Relaxed point defects in WC (P-6m2)

Each is one defect in a periodic cell, named by the atoms that it adds and removes. Nearby atoms may have rearranged, and its site needn't be the most stable one. Unless it was free, the lattice is the bulk crystal's, which may come from another functional.

Cu in place of one W atom (C32CuW31), relaxed in r2SCAN:
64
Lattice="-7.2811 2.5223 -5.6716 1.4562 7.5668 -5.6716 7.2811 -2.5223 -5.6716" pbc="T T T"
C 4.365 4.208 -12.757
C 0.015 6.735 -12.773
C 2.902 6.734 -12.774
C 1.461 4.204 -12.744
W -1.435 2.518 -11.343
W 1.436 2.519 -11.343
W -2.909 5.046 -11.343
W 0.006 5.047 -11.343
W 2.907 5.048 -11.343
W 5.835 5.027 -11.343
W -4.361 7.587 -11.343
W -1.451 7.571 -11.343
C 2.905 1.677 -9.936
C -0.001 1.768 -9.88
C -1.46 4.206 -9.93
C 1.461 4.204 -9.942
C 4.365 4.208 -9.929
C 7.2 4.157 -9.881
C -2.913 6.722 -9.93
C 0.015 6.735 -9.913
C 2.902 6.734 -9.912
C -4.294 9.204 -9.88
W 0 0 -8.559
W 2.909 0 -8.51
W 5.828 0.002 -8.506
W -1.453 2.524 -8.509
W 1.455 2.519 -8.51
W 4.367 2.521 -8.505
W 7.279 2.528 -8.509
W -2.914 5.043 -8.509
W 2.916 5.046 -8.506
W 5.829 5.039 -8.509
W -0.002 5.051 -8.506
W -4.366 7.568 -8.509
W -1.452 7.562 -8.506
C 4.372 -0.844 -7.078
C 7.28 -0.754 -7.135
C -2.91 1.686 -7.073
C 0.002 1.669 -7.103
C 2.911 1.681 -7.081
C 5.821 1.684 -7.084
C -4.376 4.2 -7.079
C -1.454 4.198 -7.085
C 1.455 4.208 -7.078
C 4.369 4.199 -7.084
C -0.081 6.679 -7.133
C 2.987 6.682 -7.135
W 0 0 -5.672
W 2.912 0.002 -5.672
W -4.382 2.506 -5.672
W -1.456 2.516 -5.672
W 1.458 2.521 -5.672
W -2.913 5.044 -5.672
W -0.01 5.062 -5.672
C 4.372 -0.844 -4.265
C -2.91 1.686 -4.27
C 2.911 1.681 -4.262
C -1.454 4.198 -4.258
C 1.455 4.208 -4.265
C 0.002 1.669 -4.241
W 0 0 -2.784
W 2.909 0 -2.833
W 1.455 2.519 -2.833
Cu -0.001 -0.001 0

Cu in place of one C atom (C31CuW32), relaxed in r2SCAN:
64
Lattice="-7.2811 2.5223 -5.6716 1.4562 7.5668 -5.6716 7.2811 -2.5223 -5.6716" pbc="T T T"
C 2.887 6.729 -15.597
W -1.447 7.572 -14.179
W 1.446 7.492 -14.084
C 1.471 4.219 -12.781
C -0.011 6.7 -12.736
C 2.918 6.714 -12.74
W 1.53 2.565 -11.44
W 4.379 2.531 -11.341
W 0 5.023 -11.338
W 2.925 5.049 -11.341
W 5.834 5.05 -11.343
W -2.909 5.052 -11.34
W -4.361 7.566 -11.34
W -1.459 7.565 -11.335
W 1.451 7.566 -11.327
Cu 0.014 1.69 -9.925
C 2.911 1.705 -9.925
C -1.466 4.18 -9.925
C 1.476 4.19 -9.925
C 4.383 4.212 -9.925
C 7.294 4.199 -9.925
C -2.908 6.729 -9.925
C -0.003 6.713 -9.925
C 2.91 6.724 -9.925
W 2.894 0.011 -8.513
W 4.379 2.531 -8.509
W 7.278 2.513 -8.515
W 0 5.023 -8.513
W 2.925 5.049 -8.509
W -2.909 5.052 -8.51
W -4.361 7.566 -8.51
W -1.459 7.565 -8.516
W 1.451 7.566 -8.524
W -1.526 2.551 -8.412
W 1.53 2.565 -8.411
C 4.341 -0.837 -7.114
C -2.94 1.685 -7.065
C -0.002 1.68 -7.072
C 2.933 1.686 -7.069
C 5.817 1.693 -7.11
C -4.348 4.209 -7.11
C -1.464 4.215 -7.069
C 1.471 4.219 -7.069
C 4.379 4.21 -7.086
C -2.902 6.732 -7.093
C -0.011 6.7 -7.114
C 2.918 6.714 -7.11
W 5.755 0.028 -5.766
W 1.446 7.492 -5.766
W 2.903 0.002 -5.664
W -4.388 2.533 -5.666
W -1.459 2.518 -5.655
W 1.453 2.52 -5.656
W -0.003 5.035 -5.664
C 4.371 -0.827 -4.254
C -2.926 1.685 -4.254
C -0.006 1.678 -4.254
C 2.913 1.687 -4.254
C -1.459 4.203 -4.254
C 1.461 4.201 -4.254
W -1.459 2.518 -2.852
W 1.453 2.52 -2.852
W 2.903 0.002 -2.843
C -0.002 1.68 -1.436
